Relaxed surfaces of Zr4NbB8CdTlHg (P31m)

Miller indices refer to the conventional cell with roughly a = 5.5 Å, c = 24.1 Å. A slab's termination, or an adsorbate's site, needn't be the most stable one. Unless it was free, the lattice is the bulk crystal's, which may come from another functional.

A (10-11) slab (120 B, 15 Cd, 15 Hg, 15 Nb, 15 Tl and 60 Zr atoms), relaxed in r2SCAN with the first 74 atoms held:
240
Lattice="5.5088 0 0 2.7544 24.625 0 0 0 39.9981" pbc="T T F"
Zr 4.591 18.668 16.397
B 0.919 3.066 16.557
B 2.754 3.063 16.556
B 2.754 20.413 16.74
B 6.427 20.414 16.74
Zr 4.597 4.734 16.874
Tl 5.509 12.814 16.861
Zr 4.591 22.156 17.085
Nb 1.859 15.125 17.317
Tl 2.754 7.232 17.379
B 2.754 23.897 17.428
B 6.427 23.898 17.429
B 3.675 16.624 17.613
B 5.509 16.612 17.611
Zr 1.836 1.012 17.772
Hg 6.429 9.888 17.908
Zr 7.344 18.361 17.956
B 3.673 2.758 18.116
B 5.509 2.755 18.116
B 3.672 20.106 18.301
B 5.509 20.105 18.3
Cd 2.754 12.424 18.405
Zr 1.843 4.421 18.457
Zr 7.345 21.848 18.645
Tl 5.509 6.924 18.939
Nb 4.58 14.813 18.896
B 3.672 23.59 18.989
B 5.509 23.589 18.989
B 2.754 16.322 19.174
B 6.426 16.316 19.171
Zr 4.591 0.704 19.332
Hg 3.675 9.582 19.46
Zr 4.591 18.053 19.515
B 0.917 2.45 19.677
B 2.754 2.441 19.675
B 2.754 19.797 19.861
B 6.427 19.798 19.861
Zr 4.577 4.116 20.006
Cd 5.509 12.116 19.965
Zr 4.591 21.54 20.205
Nb 1.825 14.512 20.418
Cd 2.754 6.678 20.512
B 2.754 23.281 20.549
B 6.427 23.282 20.549
B 3.671 16.008 20.735
B 5.509 16.014 20.735
Zr 1.836 0.395 20.893
Hg 6.422 9.273 21.024
Zr 7.346 17.744 21.077
B 3.673 2.141 21.238
B 5.509 2.139 21.237
B 3.673 19.49 21.421
B 5.509 19.489 21.421
Tl 2.754 11.89 21.541
Zr 1.843 3.81 21.555
Zr 7.345 21.232 21.765
Nb 4.613 14.2 21.997
Tl 5.509 6.308 22.06
B 3.673 22.974 22.109
B 5.509 22.972 22.109
B 2.754 15.688 22.291
B 6.429 15.7 22.294
Zr 4.59 0.087 22.452
Hg 3.675 8.964 22.589
Zr 4.59 17.436 22.636
B 0.919 1.834 22.796
B 2.754 1.831 22.797
B 2.754 19.18 22.981
B 6.427 19.182 22.981
Zr 4.597 3.497 23.137
Cd 5.509 11.5 23.085
Zr 4.591 20.924 23.325
Tl 2.754 6 23.62
Nb 1.825 13.888 23.576
Hg 5.466 11.578 7.712
Tl 5.784 14.527 7.69
Nb 7.364 16.985 8.178
B 3.685 18.346 8.387
B 5.518 18.345 8.402
Zr 7.351 20.182 8.624
Tl 5.324 8.649 8.801
Hg 2.711 11.262 9.131
Cd 2.97 14.195 9.051
B 3.73 21.861 9.069
B 5.458 21.859 9.071
Zr 7.347 23.633 9.24
Nb 4.597 16.642 9.596
B 0.973 0.7 9.722
B 2.702 0.701 9.723
Zr 4.592 2.396 9.884
B 2.761 18.177 9.922
B 6.436 18.178 9.923
Zr 4.598 19.86 10.17
B 0.946 4.149 10.302
B 2.724 4.14 10.308
Zr 4.574 5.607 10.296
Cd 2.61 8.328 10.448
B 2.744 21.616 10.522
B 6.445 21.617 10.521
Cd 5.573 13.909 10.721
Zr 4.593 23.329 10.849
Hg 5.573 11.063 10.98
Nb 1.838 16.31 11.125
B 3.687 0.421 11.175
B 5.498 0.421 11.175
B 3.67 17.821 11.442
B 5.526 17.821 11.442
Zr 1.837 2.171 11.489
B 3.685 3.882 11.805
B 5.5 3.882 11.8
Zr 7.351 19.571 11.777
Zr 1.85 5.573 12.006
B 3.673 21.308 12.101
B 5.516 21.306 12.101
Tl 5.339 8.043 12.173
Tl 2.795 13.621 12.216
Zr 7.347 23.042 12.428
Hg 2.926 10.625 12.486
Nb 4.606 16.003 12.69
B 0.917 0.153 12.763
B 2.759 0.151 12.762
B 2.763 17.516 12.983
B 6.431 17.52 12.983
Zr 4.592 1.892 13.086
Zr 4.594 19.258 13.322
B 0.921 3.66 13.39
B 2.756 3.657 13.393
Zr 4.596 5.308 13.66
B 2.761 21.014 13.653
B 6.426 21.016 13.653
Cd 5.542 13.306 13.755
Zr 4.593 22.75 13.999
Tl 2.667 7.845 14.054
Nb 1.839 15.698 14.248
Hg 5.927 10.438 14.305
B 2.757 24.49 14.318
B 6.427 24.491 14.318
B 3.669 17.222 14.522
B 5.519 17.223 14.525
Zr 1.838 1.618 14.661
Zr 7.348 18.962 14.865
B 3.674 3.375 14.97
B 5.508 3.365 14.968
B 3.672 20.714 15.199
B 5.512 20.713 15.2
Zr 1.822 5.039 15.285
Cd 2.759 13.02 15.301
Zr 7.346 22.457 15.543
Cd 5.472 7.623 15.683
Nb 4.583 15.423 15.751
B 3.672 24.201 15.876
B 5.511 24.2 15.876
Hg 3.402 10.212 15.99
B 2.759 16.929 16.072
B 6.425 16.922 16.071
Zr 4.591 1.322 16.215
B 2.755 22.667 23.662
B 6.428 22.668 23.663
B 3.669 15.382 23.84
B 5.507 15.386 23.843
Zr 4.594 24.408 24.017
Zr 7.344 17.124 24.175
B 3.678 1.53 24.371
B 5.511 1.522 24.369
B 3.67 18.871 24.524
B 5.51 18.87 24.523
Cd 2.777 11.131 24.648
Zr 1.833 3.185 24.717
Hg 1.357 8.434 24.81
Zr 7.346 20.615 24.865
Nb 4.573 13.546 25.092
B 3.673 22.353 25.217
B 5.512 22.352 25.217
Cd 5.523 5.738 25.268
B 2.753 15.082 25.388
B 6.418 15.078 25.39
Zr 7.349 24.098 25.573
Zr 4.589 16.813 25.721
B 0.926 1.213 25.943
B 2.761 1.213 25.941
B 2.757 18.563 26.071
B 6.423 18.565 26.071
Tl 5.541 10.832 26.174
Zr 4.608 2.881 26.278
Zr 4.592 20.299 26.405
Hg 4.181 8.083 26.708
Nb 1.84 13.253 26.667
B 2.759 22.026 26.768
B 6.428 22.027 26.768
Tl 2.788 5.405 26.915
B 3.66 14.771 26.931
B 5.51 14.764 26.928
Zr 4.596 23.772 27.119
Zr 7.341 16.521 27.273
B 3.681 0.889 27.508
B 5.517 0.884 27.507
B 3.668 18.248 27.622
B 5.512 18.246 27.621
Zr 1.846 2.55 27.861
Cd 2.787 10.469 27.968
Zr 7.346 19.972 27.971
Nb 4.581 12.962 28.236
B 3.672 21.699 28.318
B 5.515 21.698 28.317
Hg 1.369 7.862 28.454
B 2.747 14.53 28.473
B 6.42 14.538 28.475
Tl 5.545 5.057 28.649
Zr 7.351 23.422 28.676
Zr 4.586 16.181 28.87
B 0.925 0.545 29.065
B 2.762 0.539 29.061
B 2.739 17.939 29.201
B 6.439 17.938 29.202
Cd 5.493 10.305 29.449
Zr 4.585 2.183 29.465
Zr 4.591 19.642 29.543
Nb 1.811 12.775 29.631
B 2.746 21.345 29.888
B 6.442 21.345 29.889
B 3.661 14.117 29.958
B 5.5 14.128 29.958
Cd 2.837 4.658 30.188
Zr 4.597 23.076 30.26
Zr 1.834 15.904 30.43
Hg 3.952 7.927 30.517
B 3.691 0.139 30.612
B 5.511 0.139 30.607
B 3.721 17.618 30.642
B 5.453 17.615 30.64
Zr 1.857 1.79 31.009
Zr 7.347 19.315 31.154
B 3.726 21.056 31.346
B 5.461 21.055 31.346
Hg 1.124 6.737 31.479
Zr 7.35 22.674 31.826
Tl 5.256 4.089 32
B 3.714 24.466 32.102
B 5.482 24.472 32.106
Zr 4.615 1.162 32.609

A (10-11) slab (72 B, 9 Cd, 9 Hg, 9 Nb, 9 Tl and 36 Zr atoms), relaxed in r2SCAN with the first 79 atoms held:
144
Lattice="5.5088 0 0 2.7544 24.625 0 0 0 31.1361" pbc="T T F"
Zr 7.346 18.977 11.731
B 3.672 3.374 11.892
B 5.509 3.365 11.891
B 3.673 20.722 12.077
B 5.509 20.721 12.076
Zr 1.823 5.04 12.221
Cd 2.754 13.04 12.18
Zr 7.345 22.465 12.42
Nb 4.58 15.436 12.634
Cd 5.509 7.602 12.727
B 3.673 24.206 12.764
B 5.509 24.205 12.764
B 2.754 16.938 12.95
B 6.426 16.932 12.951
Zr 4.59 1.32 13.108
Hg 3.668 10.197 13.24
Zr 4.591 18.668 13.293
B 0.919 3.066 13.453
B 2.754 3.063 13.452
B 2.754 20.413 13.636
B 6.427 20.414 13.636
Zr 4.597 4.734 13.77
Tl 5.509 12.814 13.757
Zr 4.591 22.156 13.981
Nb 1.859 15.125 14.213
Tl 2.754 7.232 14.275
B 2.754 23.897 14.324
B 6.427 23.898 14.325
B 3.675 16.624 14.509
B 5.509 16.612 14.507
Zr 1.836 1.012 14.667
Hg 6.429 9.888 14.804
Zr 7.344 18.361 14.852
B 3.673 2.758 15.012
B 5.509 2.755 15.012
B 3.672 20.106 15.197
B 5.509 20.105 15.196
Cd 2.754 12.424 15.301
Zr 1.843 4.421 15.353
Zr 7.345 21.848 15.541
Tl 5.509 6.924 15.835
Nb 4.58 14.813 15.792
B 3.672 23.59 15.885
B 5.509 23.589 15.884
B 2.754 16.322 16.07
B 6.426 16.316 16.067
Zr 4.591 0.704 16.228
Hg 3.675 9.582 16.356
Zr 4.591 18.053 16.411
B 0.917 2.45 16.573
B 2.754 2.441 16.571
B 2.754 19.797 16.757
B 6.427 19.798 16.757
Zr 4.577 4.116 16.902
Cd 5.509 12.116 16.861
Zr 4.591 21.54 17.101
Nb 1.825 14.512 17.314
Cd 2.754 6.678 17.408
B 2.754 23.281 17.445
B 6.427 23.282 17.445
B 3.671 16.008 17.631
B 5.509 16.014 17.631
Zr 1.836 0.395 17.788
Hg 6.422 9.273 17.92
Zr 7.346 17.744 17.973
B 3.673 2.141 18.134
B 5.509 2.139 18.132
B 3.673 19.49 18.317
B 5.509 19.489 18.317
Tl 2.754 11.89 18.437
Zr 1.843 3.81 18.451
Zr 7.345 21.232 18.661
Nb 4.613 14.2 18.893
Tl 5.509 6.308 18.956
B 3.673 22.974 19.005
B 5.509 22.972 19.005
B 2.754 15.688 19.187
B 6.429 15.7 19.189
Zr 4.59 0.087 19.348
Cd 5.731 13.992 7.682
Hg 5.756 11.056 7.789
Nb 1.837 16.412 8.142
B 3.681 17.765 8.355
B 5.518 17.776 8.354
Zr 7.354 19.615 8.599
Tl 2.914 13.653 8.936
B 3.729 21.305 9.056
B 5.454 21.302 9.057
Zr 7.346 23.089 9.252
Nb 4.626 16.062 9.55
B 0.977 0.182 9.748
B 2.695 0.182 9.746
Hg 3.135 10.757 9.699
Zr 4.587 1.909 9.948
B 2.763 17.588 9.886
B 6.438 17.609 9.885
Zr 4.594 19.29 10.132
B 0.947 3.681 10.407
B 2.719 3.681 10.412
Zr 4.584 5.134 10.517
B 2.74 21.049 10.503
B 6.444 21.05 10.501
Cd 5.569 13.303 10.708
Zr 4.591 22.774 10.838
Tl 2.732 7.924 10.853
Hg 5.933 10.306 11.131
Nb 1.838 15.747 11.113
B 2.74 24.5 11.182
B 6.441 24.5 11.183
B 3.67 17.245 11.403
B 5.52 17.248 11.408
Zr 1.836 1.644 11.52
Zr 4.588 17.401 19.575
B 0.921 1.831 19.705
B 2.758 1.829 19.707
B 2.74 19.179 19.892
B 6.442 19.178 19.894
Zr 4.596 3.468 20.086
Hg 3.328 9.13 20.136
Cd 5.502 11.434 20.109
Zr 4.591 20.899 20.235
Nb 1.794 13.962 20.35
Tl 2.791 6.089 20.574
B 2.742 22.622 20.572
B 6.442 22.622 20.573
B 3.67 15.299 20.659
B 5.496 15.329 20.662
Zr 4.594 24.371 20.931
Zr 7.345 17.128 21.121
B 3.687 1.45 21.264
B 5.505 1.443 21.258
B 3.726 18.863 21.329
B 5.454 18.86 21.329
Zr 1.835 3.106 21.649
Hg 5.961 8.645 21.59
Zr 7.345 20.58 21.827
B 3.732 22.345 22.02
B 5.455 22.346 22.024
Cd 5.775 5.714 22.333
Zr 7.348 23.984 22.497
B 0.957 1.15 22.745
B 2.727 1.165 22.758
Zr 4.615 2.515 23.252
Tl 3.181 5.242 23.548

A (10-11) slab (120 B, 15 Cd, 15 Hg, 15 Nb, 15 Tl and 60 Zr atoms), relaxed in r2SCAN with the first 79 atoms held:
240
Lattice="5.5088 0 0 2.7544 24.625 0 0 0 40.4969" pbc="T T F"
Zr 4.591 18.053 16.411
B 0.917 2.45 16.573
B 2.754 2.441 16.571
B 2.754 19.797 16.757
B 6.427 19.798 16.757
Zr 4.577 4.116 16.902
Cd 5.509 12.116 16.861
Zr 4.591 21.54 17.101
Nb 1.825 14.512 17.314
Cd 2.754 6.678 17.408
B 2.754 23.281 17.445
B 6.427 23.282 17.445
B 3.671 16.008 17.631
B 5.509 16.014 17.631
Zr 1.836 0.395 17.788
Hg 6.422 9.273 17.92
Zr 7.346 17.744 17.973
B 3.673 2.141 18.134
B 5.509 2.139 18.132
B 3.673 19.49 18.317
B 5.509 19.489 18.317
Tl 2.754 11.89 18.437
Zr 1.843 3.81 18.451
Zr 7.345 21.232 18.661
Nb 4.613 14.2 18.893
Tl 5.509 6.308 18.956
B 3.673 22.974 19.005
B 5.509 22.972 19.005
B 2.754 15.688 19.187
B 6.429 15.7 19.189
Zr 4.59 0.087 19.348
Hg 3.675 8.964 19.485
Zr 4.59 17.436 19.532
B 0.919 1.834 19.692
B 2.754 1.831 19.693
B 2.754 19.18 19.877
B 6.427 19.182 19.877
Zr 4.597 3.497 20.033
Cd 5.509 11.5 19.981
Zr 4.591 20.924 20.221
Tl 2.754 6 20.516
Nb 1.825 13.888 20.472
B 2.754 22.665 20.565
B 6.427 22.666 20.565
B 3.671 15.392 20.748
B 5.509 15.398 20.751
Zr 4.591 24.404 20.908
Hg 6.429 8.657 21.036
Zr 7.346 17.128 21.092
B 3.672 1.525 21.253
B 5.509 1.517 21.252
B 3.673 18.874 21.437
B 5.509 18.873 21.437
Cd 2.754 11.192 21.541
Zr 1.823 3.191 21.582
Zr 7.345 20.616 21.781
Nb 4.58 13.588 21.995
Cd 5.509 5.753 22.088
B 3.673 22.358 22.125
B 5.509 22.356 22.125
B 2.754 15.09 22.311
B 6.426 15.083 22.312
Zr 7.345 24.096 22.469
Hg 3.668 8.349 22.601
Zr 4.591 16.82 22.653
B 0.919 1.217 22.814
B 2.754 1.215 22.813
B 2.754 18.565 22.997
B 6.427 18.566 22.997
Zr 4.597 2.885 23.131
Tl 5.509 10.966 23.118
Zr 4.591 20.308 23.341
Tl 2.754 5.384 23.636
Nb 1.859 13.276 23.574
B 2.754 22.048 23.685
B 6.427 22.05 23.685
B 3.675 14.776 23.87
B 5.509 14.764 23.867
Zr 4.59 23.788 24.028
Hg 5.408 11.111 7.429
Cd 5.689 13.989 7.685
Nb 1.833 16.375 8.197
B 3.68 17.721 8.411
B 5.514 17.734 8.414
Zr 7.352 19.563 8.647
Tl 2.87 13.614 8.985
Hg 2.706 10.603 9.109
B 3.729 21.242 9.09
B 5.456 21.238 9.091
Zr 7.349 23.016 9.26
Nb 4.619 16.018 9.604
B 0.973 0.082 9.743
B 2.703 0.082 9.742
Zr 4.59 1.774 9.905
B 2.761 17.547 9.945
B 6.436 17.567 9.944
Zr 4.594 19.241 10.186
B 0.947 3.525 10.323
B 2.726 3.525 10.327
Zr 4.591 4.969 10.355
Tl 2.684 7.727 10.379
B 2.743 20.999 10.541
B 6.445 21 10.54
Hg 5.532 10.325 10.685
Cd 5.567 13.271 10.713
Zr 4.593 22.71 10.867
Nb 1.832 15.706 11.168
B 2.744 24.426 11.195
B 6.441 24.426 11.194
Zr 1.838 1.551 11.509
B 3.671 17.198 11.461
B 5.521 17.206 11.464
B 5.501 3.25 11.825
B 3.683 3.255 11.828
Zr 7.35 18.954 11.796
Zr 1.833 4.95 12.038
Cd 5.454 7.467 12.078
B 3.672 20.69 12.119
B 5.515 20.688 12.119
Cd 2.79 13.034 12.163
Zr 7.347 22.423 12.447
Hg 2.954 10.181 12.48
Nb 4.597 15.372 12.699
B 3.671 24.158 12.782
B 5.514 24.157 12.782
B 2.764 16.901 13.006
B 6.43 16.902 13.004
Zr 4.592 1.272 13.108
Zr 4.595 18.639 13.341
B 0.921 3.042 13.413
B 2.756 3.04 13.414
Zr 4.597 4.695 13.66
B 2.76 20.396 13.671
B 6.426 20.398 13.671
Tl 5.543 12.685 13.772
Tl 2.669 7.283 13.934
Zr 4.593 22.132 14.017
Hg 5.845 9.721 14.073
Nb 1.854 15.083 14.262
B 2.758 23.872 14.337
B 6.426 23.873 14.336
B 3.674 16.599 14.541
B 5.518 16.594 14.542
Zr 1.837 1 14.678
Zr 7.347 18.343 14.883
B 3.674 2.758 14.988
B 5.51 2.756 14.989
B 3.672 20.096 15.216
B 5.512 20.096 15.217
Zr 1.843 4.436 15.308
Cd 2.781 12.404 15.296
Zr 7.346 21.84 15.56
Tl 5.457 6.984 15.723
Nb 4.591 14.795 15.799
B 3.672 23.584 15.893
B 5.511 23.583 15.893
Hg 3.395 9.592 15.964
B 2.76 16.311 16.09
B 6.424 16.31 16.086
Zr 4.592 0.706 16.232
Zr 7.343 16.511 24.191
B 3.678 0.913 24.388
B 5.512 0.91 24.386
B 3.671 18.257 24.54
B 5.51 18.256 24.54
Zr 1.848 2.571 24.745
Cd 2.759 10.521 24.701
Hg 1.29 7.906 24.845
Zr 7.346 19.999 24.882
Nb 4.568 12.93 25.137
B 3.674 21.736 25.236
B 5.512 21.735 25.236
Tl 5.493 5.129 25.291
B 2.754 14.472 25.407
B 6.421 14.464 25.405
Zr 7.35 23.479 25.591
Zr 4.589 16.203 25.738
B 0.927 0.596 25.962
B 2.763 0.587 25.956
B 2.757 17.948 26.089
B 6.423 17.95 26.089
Cd 5.516 10.201 26.211
Zr 4.595 2.252 26.303
Zr 4.592 19.682 26.423
Hg 3.984 7.461 26.698
Nb 1.817 12.653 26.676
B 2.759 21.408 26.787
B 6.429 21.409 26.787
Cd 2.781 4.767 26.92
B 3.656 14.162 26.949
B 5.512 14.167 26.947
Zr 4.597 23.152 27.139
Zr 1.833 15.909 27.292
B 3.686 0.265 27.531
B 5.519 0.263 27.528
B 3.668 17.633 27.639
B 5.512 17.631 27.639
Zr 1.854 1.923 27.876
Tl 2.752 9.889 27.98
Zr 7.346 19.354 27.99
Nb 4.606 12.365 28.241
B 3.673 21.079 28.336
B 5.517 21.077 28.335
Hg 1.073 7.188 28.479
B 2.749 13.909 28.489
B 6.417 13.933 28.494
Tl 5.596 4.386 28.582
Zr 7.352 22.801 28.698
Zr 4.583 15.569 28.889
B 3.683 24.545 29.088
B 5.523 24.542 29.088
B 2.739 17.321 29.219
B 6.439 17.321 29.221
Zr 4.603 1.55 29.499
Cd 5.462 9.706 29.517
Nb 1.799 12.158 29.645
Zr 4.592 19.022 29.561
B 2.748 20.722 29.908
B 6.443 20.722 29.908
B 3.66 13.495 29.974
B 5.495 13.518 29.977
Tl 2.877 4.128 30.146
Zr 4.6 22.451 30.28
Hg 3.552 7.234 30.353
Zr 1.834 15.285 30.447
B 2.756 24.133 30.637
B 6.448 24.141 30.643
B 3.722 17.001 30.66
B 5.454 16.995 30.66
Zr 1.842 1.154 31.046
Zr 7.347 18.692 31.172
B 3.729 20.431 31.362
B 5.464 20.43 31.366
Hg 6.034 6.459 31.82
Cd 5.722 3.574 31.9
Zr 7.352 22.04 31.854
B 3.717 23.816 32.118
B 5.489 23.833 32.132
Zr 4.629 0.546 32.656
Tl 3.07 3.168 33.136

A (10-12) slab (72 B, 9 Cd, 9 Hg, 9 Nb, 9 Tl and 36 Zr atoms), relaxed in r2SCAN with the first 93 atoms held:
144
Lattice="5.5088 0 0 0 25.9744 0 0 0 31.913" pbc="T T F"
Nb 1.825 13.748 11.937
B 0.919 0.862 11.957
B 2.754 0.86 11.956
Cd 0 5.454 12.061
B 0 22.947 12.13
B 3.673 22.949 12.131
B 0.918 19.062 12.305
B 2.754 19.06 12.305
Cd 2.754 10.903 12.503
B 0 15.182 12.483
B 3.671 15.177 12.479
Zr 4.597 2.446 12.57
Zr 1.836 24.597 12.781
Hg 3.668 7.915 13.032
Zr 4.591 20.713 12.958
Zr 1.837 16.823 13.13
B 0 0.276 13.435
B 3.673 0.278 13.435
Nb 4.58 13.178 13.38
Tl 2.754 4.812 13.517
B 0.918 22.364 13.61
B 2.754 22.364 13.61
B 0 18.476 13.784
B 3.673 18.477 13.785
Tl 0 10.396 14.012
B 0.917 14.591 13.962
B 2.754 14.598 13.962
Zr 1.843 1.853 14.07
Zr 4.591 24.013 14.261
Zr 1.836 20.129 14.437
Hg 0.921 7.329 14.515
Zr 4.591 16.238 14.611
Nb 1.859 12.586 14.877
B 0.917 25.668 14.915
B 2.754 25.66 14.912
Tl 0 4.228 14.996
B 0 21.779 15.089
B 3.673 21.78 15.089
B 0.918 17.893 15.263
B 2.754 17.892 15.263
B 0 13.997 15.434
B 3.675 14.008 15.439
Zr 4.577 1.273 15.539
Cd 2.754 9.734 15.461
Zr 1.836 23.428 15.74
Zr 4.591 19.545 15.916
Hg 3.675 6.748 15.987
Zr 1.835 15.654 16.089
Nb 4.58 11.995 16.374
B 0 25.082 16.393
B 3.673 25.084 16.395
Cd 2.754 3.702 16.498
B 0.918 21.196 16.568
B 2.754 21.195 16.568
B 0 17.308 16.742
B 3.672 17.309 16.743
Cd 0 9.15 16.94
B 0.917 13.425 16.916
B 2.754 13.43 16.92
Zr 1.843 0.693 17.007
Zr 4.59 22.844 17.219
Zr 1.836 18.961 17.395
Hg 0.913 6.162 17.47
Zr 4.591 15.07 17.567
Nb 1.825 11.425 17.818
B 0.919 24.5 17.872
B 2.754 24.497 17.872
Tl 0 3.059 17.954
B 0 20.611 18.047
B 3.672 20.612 18.047
B 0.918 16.725 18.222
B 2.754 16.724 18.221
Tl 2.754 8.644 18.45
B 0 12.846 18.399
B 3.671 12.839 18.399
Zr 4.597 0.1 18.507
Zr 1.837 22.26 18.698
Zr 4.591 18.377 18.874
Hg 3.675 5.577 18.953
Zr 1.837 14.485 19.048
Nb 4.613 10.834 19.315
B 0 23.907 19.349
Tl 2.754 2.475 19.433
B 3.672 23.916 19.352
B 0.918 20.028 19.526
B 2.754 20.026 19.526
B 0 16.14 19.7
B 3.673 16.141 19.701
Cd 0 7.982 19.898
B 2.754 12.244 19.872
B 0.92 12.255 19.876
Zr 1.823 25.495 19.976
Zr 4.59 21.676 20.178
Nb 4.632 15.54 7.715
B 0.918 16.844 8.115
B 2.756 16.827 8.113
Cd 0.232 12.678 8.163
Hg 0.758 9.747 8.507
Zr 4.597 18.64 8.697
Nb 1.833 14.978 9.044
Tl 2.911 12.148 9.405
B 0.969 20.195 9.44
B 2.703 20.191 9.439
B 0.006 16.43 9.61
B 3.678 16.425 9.597
Hg 3.514 8.891 9.762
Zr 4.591 21.916 9.964
Zr 1.842 18.022 10.146
Nb 4.601 14.367 10.436
B 3.688 19.679 10.821
B 5.494 19.679 10.822
B 0.98 23.501 10.766
B 2.692 23.497 10.762
B 0.917 15.782 11.035
B 2.767 15.777 11.039
Cd 0.042 11.502 11.1
Hg 0.879 8.137 11.217
Zr 4.587 25.227 11.267
Zr 1.836 21.305 11.459
Zr 4.591 17.433 11.679
Zr 1.837 17.773 20.359
Zr 4.59 13.894 20.561
B 0.925 23.31 20.838
B 2.756 23.309 20.832
Cd 0.006 1.926 21.04
B 3.688 19.398 21.005
B 5.498 19.399 21.004
Hg 0.345 4.95 21.068
B 0.974 15.576 21.066
B 2.697 15.578 21.065
Zr 4.585 24.828 21.482
Zr 1.844 21.043 21.677
Zr 4.592 17.163 21.868
B 0.008 22.651 22.292
B 3.692 22.651 22.297
B 0.974 18.859 22.381
B 2.702 18.857 22.382
Tl 2.806 1.272 22.532
Zr 1.873 24.213 22.975
Zr 4.597 20.383 23.143
B 0.961 22.11 23.721
B 2.738 22.117 23.719
Tl 0.037 0.567 23.948
Zr 4.633 23.364 24.405
